Relaxed surfaces of Si3Co4O12 (I-42d)

Miller indices refer to the conventional cell with roughly a = 6.4 Å, c = 17.3 Å. A slab's termination, or an adsorbate's site, needn't be the most stable one. Unless it was free, the lattice is the bulk crystal's, which may come from another functional.

A (001) slab (16 Co, 48 O and 12 Si atoms), relaxed in r2SCAN with the first 34 atoms held:
76
Lattice="6.4599 0 0 0 6.4599 0 0 0 30.6588" pbc="T T F"
Co 0 0 11.492
Si 0 3.23 11.938
Co 3.23 3.23 12.384
O 5.05 2.821 12.658
O 1.41 3.639 12.658
O 5.139 0.12 12.85
O 1.321 6.34 12.85
O 2.976 1.832 13.71
O 3.483 4.628 13.71
Si 1.615 0.983 14.042
Co 4.845 1.572 14.042
Co 1.615 4.888 14.042
Si 4.845 5.477 14.042
O 0.253 1.832 14.374
O 6.206 4.628 14.374
O 4.551 0.12 15.233
O 1.909 6.34 15.233
O 4.64 2.821 15.425
O 1.82 3.639 15.425
Co 0 3.23 15.7
Si 3.23 3.23 16.146
Co 3.23 0 16.592
O 2.821 1.82 16.866
O 3.639 4.64 16.866
O 0.12 1.909 17.058
O 6.34 4.551 17.058
O 4.628 0.253 17.918
O 1.832 6.206 17.918
Co 1.572 1.615 18.249
Si 5.477 1.615 18.249
Si 0.983 4.845 18.249
Co 4.888 4.845 18.249
O 4.628 2.976 18.581
O 1.832 3.483 18.581
O 5.027 0.306 6.898
O 1.433 6.154 6.898
Co 3.23 0 7.354
Si 0 0 7.609
O 0.36 1.409 8.447
Co 0 3.23 8.381
O 6.1 5.051 8.447
O 3.107 1.317 8.61
O 3.352 5.143 8.61
O 4.925 2.994 9.381
O 1.535 3.466 9.381
Co 1.65 1.593 9.799
Si 4.198 1.595 9.838
Si 2.262 4.865 9.838
Co 4.81 4.867 9.799
O 5.048 0.248 10.176
O 1.412 6.211 10.176
O 3.1 1.901 11.017
O 3.36 4.559 11.017
O 0.375 1.843 11.16
O 6.085 4.617 11.16
O 0.122 1.319 19.438
O 6.338 5.14 19.438
O 2.828 1.407 19.625
O 3.632 5.053 19.625
Co 3.23 3.23 19.905
Si 3.23 0 20.384
Co 0 0 20.826
O 4.658 0.417 21.041
O 1.802 6.043 21.041
O 4.616 3.103 21.189
O 1.844 3.357 21.189
O 0.228 1.363 22.187
O 6.232 5.097 22.187
Co 4.756 1.718 22.372
Co 1.704 4.742 22.372
Si 1.602 2.247 22.458
Si 4.858 4.213 22.458
O 2.97 1.42 22.648
O 3.49 5.04 22.648
O 5.057 3.04 23.566
O 1.403 3.419 23.566

A (102) slab (40 Co, 120 O and 30 Si atoms), relaxed in r2SCAN:
190
Lattice="6.4599 0 0 0 21.2179 0 0 0 26.8326" pbc="T T F"
O 3.167 15.918 7.227
O 0.602 15.559 7.27
O 5.369 13.359 7.38
O 5.216 17.674 7.386
O 4.517 3.237 7.466
O 4.216 7.235 7.492
O 2.691 4.991 7.825
O 6.338 5.059 7.827
O 3.373 0.683 7.888
O 1.522 13.168 7.889
O 1.696 2.655 7.99
O 2.098 9.368 8.002
Co 6.218 3.15 8.066
Co 6.291 18.884 8.109
O 6.104 1.228 8.158
Si 3.118 3.497 8.238
O 6.345 10.999 8.228
Co 1.772 16.417 8.24
Si 4.306 16.595 8.176
Co 1.568 0.842 8.294
Si 5.239 6.235 8.343
Co 1.7 11.509 8.3
Si 3.36 8.375 8.398
Si 5.152 12.17 8.396
Co 0.197 14.274 8.377
Co 1.391 6.019 8.559
O 0.058 7.279 8.608
Co 0.098 9.13 8.633
O 1.245 20.143 8.616
Si 4.736 0.456 8.688
O 3.668 11.594 8.709
O 5.06 20.037 8.817
O 4.684 9.079 9.103
O 5.132 15.484 9.09
O 3.187 17.352 9.164
O 0.547 17.574 9.173
O 2.546 7.346 9.373
O 1.419 15.19 9.608
O 4.59 5.585 9.707
O 3.534 3.123 9.825
O 6.265 3.337 9.907
O 5.911 13.117 9.853
O 1.868 0.777 10.117
O 1.764 5.168 10.147
O 1.5 11.667 10.138
Si 1.598 20.345 10.202
O 4.545 0.652 10.335
O 3.383 13.489 10.38
O 0.325 9.219 10.571
Co 3.294 11.609 10.632
Co 4.841 14.619 10.742
Si 0.033 17.262 10.709
O 2.968 19.57 10.677
Co 4.83 20.023 10.694
Co 3.172 6.339 10.764
O 5.108 11.117 10.826
Si 2.311 14.639 10.839
O 5.099 18.128 10.803
Si 0.9 4.035 10.934
Co 4.806 4.066 10.885
Si 0.072 11.923 10.903
Co 4.879 9.292 10.968
O 3.007 9.705 10.954
Co 3.28 17.652 10.995
Co 3.189 1.762 11.073
O 0.248 20.119 11.114
O 3.434 15.756 11.297
O 4.532 7.48 11.436
O 6.076 15.845 11.442
Si 1.661 8.921 11.47
O 1.442 17.593 11.476
O 1.764 2.919 11.739
O 1.875 7.307 11.704
O 6.268 4.78 11.907
O 3.605 4.978 11.973
O 1.39 14.007 12.047
O 4.582 2.625 12.124
O 0.478 11.657 12.452
O 3.168 11.854 12.508
O 5.136 13.693 12.454
O 4.622 20.311 12.538
O 2.792 0.852 12.69
O 0.078 0.951 12.89
O 5.167 9.36 12.855
O 3.5 17.854 12.925
Si 4.851 7.746 13.033
Co 6.436 20.279 13.038
O 1.357 9.224 13.074
Co 0.028 14.962 13.06
O 1.804 19.801 13.17
Co 1.617 17.941 13.295
O 6.206 18.363 13.314
Si 3.211 20.621 13.302
Co 1.536 2.056 13.416
Si 5.425 2.056 13.416
Co 1.717 12.665 13.416
Si 4.285 12.665 13.416
Si 3.211 4.71 13.531
O 6.206 6.967 13.519
Co 1.617 7.39 13.538
O 1.804 5.53 13.663
Co 6.436 5.051 13.794
Co 0.028 10.369 13.772
O 1.357 16.106 13.758
Si 4.851 17.585 13.8
O 0.078 3.161 13.942
O 3.5 7.476 13.907
O 5.167 15.971 13.977
O 2.792 3.261 14.142
O 4.622 5.02 14.294
O 3.168 13.477 14.325
O 5.136 11.638 14.378
O 0.478 13.674 14.38
O 4.582 1.488 14.709
O 1.39 11.324 14.786
O 3.605 20.353 14.86
O 6.268 20.551 14.926
O 1.764 1.194 15.094
O 1.875 18.023 15.128
O 1.442 7.738 15.357
O 6.076 9.485 15.39
Si 1.661 16.409 15.362
O 4.532 17.851 15.397
O 3.434 9.575 15.536
O 0.248 5.211 15.719
Co 3.189 2.351 15.759
Co 3.28 7.678 15.837
Co 4.806 0.046 15.948
Si 0.9 0.078 15.898
Si 0.072 13.408 15.93
O 3.007 15.625 15.879
Co 4.879 16.039 15.865
O 5.099 7.203 16.03
Si 2.311 10.691 15.993
O 5.108 14.213 16.007
Co 4.83 5.308 16.139
Si 0.033 8.068 16.123
Co 4.841 10.712 16.091
Co 3.172 18.992 16.069
O 2.968 5.761 16.156
Co 3.294 13.722 16.2
O 0.325 16.112 16.262
O 4.545 3.461 16.498
O 3.383 11.842 16.453
Si 1.598 4.986 16.63
O 1.868 3.336 16.716
O 1.5 13.664 16.694
O 1.764 20.162 16.686
O 6.265 0.776 16.926
O 3.534 0.99 17.008
O 5.911 12.214 16.979
O 4.59 19.746 17.126
O 1.419 10.141 17.225
O 2.546 17.984 17.46
O 0.547 7.757 17.66
O 3.187 7.979 17.669
O 5.132 9.847 17.743
O 4.684 16.252 17.73
O 5.06 5.293 18.016
Si 4.736 3.657 18.145
O 3.668 13.737 18.123
O 1.245 5.188 18.216
Co 0.098 16.201 18.2
O 0.058 18.051 18.224
Co 1.391 19.312 18.274
Si 5.152 13.161 18.437
Si 3.36 16.956 18.435
Co 1.568 3.271 18.539
Co 0.197 11.057 18.455
Co 1.7 13.822 18.532
Si 5.239 19.096 18.489
Si 3.118 0.616 18.594
Co 1.772 8.914 18.592
O 6.345 14.332 18.605
O 6.104 2.885 18.675
Co 6.291 6.447 18.724
Si 4.306 8.735 18.657
Co 6.218 0.963 18.767
O 1.696 1.457 18.842
O 2.098 15.963 18.831
O 3.373 3.429 18.945
O 1.522 12.163 18.944
O 2.691 20.339 19.007
O 6.338 20.272 19.005
O 4.216 18.096 19.341
O 4.517 0.876 19.366
O 5.216 7.656 19.447
O 5.369 11.972 19.453
O 3.167 9.413 19.606
O 0.602 9.772 19.562

A (103) slab (24 Co, 72 O and 18 Si atoms), relaxed in r2SCAN with the first 45 atoms held:
114
Lattice="6.4599 0 0 -3.23 12.8341 0 0 0 27.6272" pbc="T T F"
Co 3.23 0.348 11.246
O 0.253 3.186 11.719
O -1.398 9.63 11.695
O 1.41 5.675 11.83
O 1.398 9.248 12.028
Co 4.845 3.207 12.14
O 3.11 11.435 12.146
O 4.551 1.329 12.193
O 2.976 3.621 12.221
O 0.409 11.628 12.232
O 1.909 1.149 12.35
Co 3.23 5.546 12.305
O -0.409 7.375 12.261
O 5.05 5.057 12.366
Si 1.615 2.762 12.526
O 3.349 7.434 12.464
Si 0 5.838 12.641
Co -1.658 8.437 13.171
Si 2.247 8.437 13.171
Si 0 11.036 13.7
Si 4.845 1.278 13.816
O 3.349 9.441 13.878
O 5.139 2.892 13.992
Co 3.23 11.329 14.037
O -1.41 11.817 13.976
O 6.206 0.42 14.121
O 1.321 2.711 14.149
O 0.409 5.246 14.11
O -0.409 9.499 14.081
Co 1.615 0.833 14.202
O 3.11 5.439 14.196
O 1.398 7.627 14.314
O 1.41 11.2 14.512
O 3.483 0.855 14.623
O -1.398 7.244 14.647
Co 0 3.692 15.096
Co 1.658 5.999 15.289
Si 4.213 5.999 15.289
Co 0 8.305 15.482
O 5.062 4.753 15.931
O 3.483 11.142 15.955
O 1.41 0.798 16.065
O 1.398 4.37 16.263
O 3.11 6.558 16.381
Co 1.615 11.164 16.376
Co 3.263 5.294 7.344
O 0.211 8.081 7.52
O 1.382 10.64 7.545
O 3.429 3.653 7.718
O 2.951 8.548 7.887
O -1.451 10.002 7.949
O 4.627 6.239 7.979
Co -1.582 8.184 7.961
O 1.87 6.1 8.084
Co 3.085 10.465 8.12
O -0.468 12.311 8.124
O 3.237 12.362 8.23
O 4.442 1.614 8.255
Si 1.561 7.755 8.303
Si -0.02 10.788 8.338
Co 1.511 0.383 9.046
Si 5.4 0.571 8.99
Si 3.5 2.758 9.149
O 0.168 1.556 9.535
O 1.868 3.838 9.607
Si 4.885 6.17 9.629
O -0.208 5.298 9.836
O -1.308 7.804 9.76
O 0.369 10.133 9.838
Co 0.099 3.386 9.901
Co 1.655 5.697 9.94
O 1.365 7.619 9.937
O 2.657 1.564 9.951
O 3.109 10.318 9.96
O 4.663 3.289 10.207
O 1.43 12.529 10.156
O 3.506 5.778 10.384
O -1.394 12.111 10.462
Co 0.019 8.589 10.857
Co 1.64 10.881 11.045
Si -2.253 10.864 11.073
O -0.447 2.512 16.449
O 1.363 9.272 16.4
O -0.257 11.555 16.442
Co 3.24 0.668 16.541
O 0.382 6.764 16.483
O 5.067 0.181 16.621
O -1.334 9.093 16.6
O 3.381 2.554 16.683
Si -1.623 10.728 16.795
Si -0.001 1.016 16.895
Si 2.258 3.539 17.394
Co 4.839 3.56 17.448
Si 0.015 6.107 17.991
Si 1.582 9.16 18.047
O 3.332 4.56 18.133
Co 3.137 6.439 18.217
O 1.869 10.817 18.216
O 0.514 0.328 18.298
O -0.389 4.582 18.266
O 3.14 0.426 18.407
O 1.366 2.654 18.41
O -1.413 6.901 18.381
O 2.965 8.35 18.449
Co -1.574 8.726 18.394
O -1.948 10.651 18.406
O 5.046 2.285 18.797
O 1.426 6.27 18.767
O 0.224 8.837 18.82
Co 3.099 11.736 19.176
Co 1.802 1.191 19.323
Si 4.276 1.1 19.508
O 1.997 12.768 20.126
O 3.053 1.529 20.523

A (116) slab (40 Co, 120 O and 30 Si atoms), relaxed in r2SCAN with the first 76 atoms held:
190
Lattice="9.1357 0 0 0 16.0813 0 0 0 27.432" pbc="T T F"
Co 4.537 3.533 11.589
Co 0.03 3.584 11.557
Co 2.254 11.625 11.557
Co 6.882 11.573 11.589
Co 4.568 6.372 11.791
Co 6.852 14.413 11.791
O 6.042 2.39 11.902
O 0.85 5.26 11.927
O 5.377 10.43 11.902
O 1.434 13.301 11.927
O 1.576 7.833 12.262
O 0.708 15.873 12.262
O 5.566 4.886 12.382
O 5.854 12.926 12.382
Si 2.731 1.993 12.535
O 5.586 7.807 12.503
Si 8.689 10.034 12.535
O 5.833 15.848 12.503
O 1.168 2.476 12.628
Co 0 6.839 12.551
O 1.116 10.516 12.628
Co 2.284 14.88 12.551
Si 6.405 1.232 13.002
Si 5.015 9.272 13.002
O 3.093 0.488 13.07
O 8.138 3.68 13.123
O 8.326 8.528 13.07
O 3.282 11.72 13.123
O 3.718 3.104 13.251
O 7.559 6.132 13.307
O 7.701 11.145 13.251
O 3.86 14.173 13.307
Si 6.852 4.66 13.366
O 3.549 6.359 13.393
Si 4.568 12.7 13.366
O 7.87 14.4 13.393
O 7.968 1.096 13.475
O 3.452 9.137 13.475
Co 6.821 7.733 13.948
Co 4.598 15.773 13.948
Co 2.314 7.681 13.979
Co 9.105 15.721 13.979
Co 0 2.48 14.181
Co 2.284 10.521 14.181
O 5.417 1.368 14.317
O 0.81 6.538 14.292
O 6.002 9.409 14.317
O 1.474 14.578 14.292
O 6.144 3.94 14.653
O 5.276 11.981 14.653
O 0.998 0.993 14.772
O 1.286 9.034 14.772
Co 4.568 2.947 14.941
O 1.019 3.915 14.894
Si 4.121 6.141 14.925
Co 6.852 10.987 14.941
O 1.265 11.955 14.894
Si 7.299 14.182 14.925
O 5.684 6.624 15.018
O 5.736 14.665 15.018
Si 0.447 5.38 15.393
Si 1.837 13.42 15.393
O 3.758 4.636 15.46
O 7.85 7.828 15.513
O 7.661 12.676 15.46
O 3.57 15.868 15.513
O 3.133 7.252 15.641
O 8.286 15.293 15.641
O 2.992 2.24 15.697
O 8.428 10.281 15.697
Si 2.284 0.767 15.756
O 8.117 2.467 15.783
Si 0 8.808 15.756
O 3.303 10.507 15.783
O 8.02 5.244 15.865
O 3.4 13.285 15.865
O 4.833 2.42 7.428
O 6.587 10.461 7.428
O 6.271 4.207 7.501
Co 6.347 5.917 7.543
O 5.148 12.247 7.501
Co 5.072 13.958 7.543
O 5.927 7.764 7.605
O 5.492 15.805 7.605
O 4.652 5.725 8.143
O 6.768 13.765 8.143
Si 4.879 1.089 8.27
Si 4.75 3.913 8.291
Si 6.54 9.13 8.27
Si 6.67 11.954 8.291
O 3.112 3.759 8.609
O 8.307 11.8 8.609
O 7.81 6.125 8.656
O 3.61 14.166 8.656
O 3.338 0.853 8.753
O 8.082 8.893 8.753
Co 4.793 7.407 9.101
Co 6.626 15.448 9.101
Co 0.009 7.447 9.3
Co 2.275 15.488 9.3
O 6.094 1.146 9.432
O 5.326 9.187 9.432
Co 2.347 2.343 9.466
O 1.435 6.282 9.512
Co 9.073 10.384 9.466
O 0.849 14.322 9.512
O 1.171 0.764 9.853
O 5.321 3.631 9.854
O 1.113 8.805 9.853
O 6.098 11.671 9.854
O 1.222 3.661 10.125
O 1.062 11.702 10.125
Si 7.316 5.865 10.199
Si 4.104 13.906 10.199
Co 6.82 2.672 10.256
O 5.78 6.403 10.328
Co 4.599 10.712 10.256
O 5.639 14.444 10.328
Si 1.845 5.145 10.562
O 3.587 7.535 10.617
Si 0.439 13.186 10.562
O 7.833 15.576 10.617
O 7.678 4.346 10.654
O 3.742 12.387 10.654
Si 9.107 0.472 10.941
O 8.417 1.961 10.929
O 8.302 7.008 10.882
Si 2.313 8.512 10.941
O 3.003 10.002 10.929
O 3.117 15.049 10.882
O 3.317 2.193 11.008
O 8.103 10.234 11.008
O 3.401 4.994 11.108
O 8.019 13.035 11.108
Co 2.248 3.807 16.392
Co 6.878 3.792 16.369
Co 0.036 11.848 16.392
Co 4.542 11.832 16.369
O 5.418 2.611 16.643
Co 6.822 6.615 16.581
O 6.001 10.652 16.643
Co 4.597 14.656 16.581
O 1.431 5.53 16.724
O 0.853 13.57 16.724
O 0.68 8.035 17.025
O 1.604 16.076 17.025
O 5.807 5.16 17.189
O 5.613 13.2 17.189
O 5.67 0.004 17.273
Si 8.723 2.239 17.308
Co 2.283 7.125 17.28
O 5.75 8.044 17.273
Si 2.696 10.28 17.308
Co 0.001 15.165 17.28
O 1.092 2.696 17.382
O 1.192 10.736 17.382
Si 5.036 1.486 17.774
O 3.294 3.886 17.841
Si 6.383 9.526 17.774
O 8.125 11.927 17.841
O 8.394 0.739 17.945
O 3.025 8.78 17.945
O 7.707 3.378 18.019
O 3.712 11.419 18.019
O 3.481 1.288 18.122
O 7.84 6.516 18.139
O 7.938 9.329 18.122
O 3.58 14.556 18.139
Si 4.488 4.885 18.175
Si 6.932 12.925 18.175
O 3.742 6.381 18.257
O 7.678 14.422 18.257
Co 8.853 7.904 18.64
Co 2.567 15.945 18.64
Co 4.613 7.946 18.717
Co 6.807 15.987 18.717
O 6.022 1.648 19.08
O 5.397 9.688 19.08
Co 6.724 3.399 19.545
O 5.129 4.121 19.461
Co 4.696 11.439 19.545
O 6.29 12.161 19.461
Si 7.211 6.373 19.736
Si 4.209 14.413 19.736
O 5.728 6.98 19.784
O 5.692 15.021 19.784
O 7.43 4.872 20.271
O 8.37 7.42 20.267
O 3.99 12.912 20.271
O 3.05 15.461 20.267
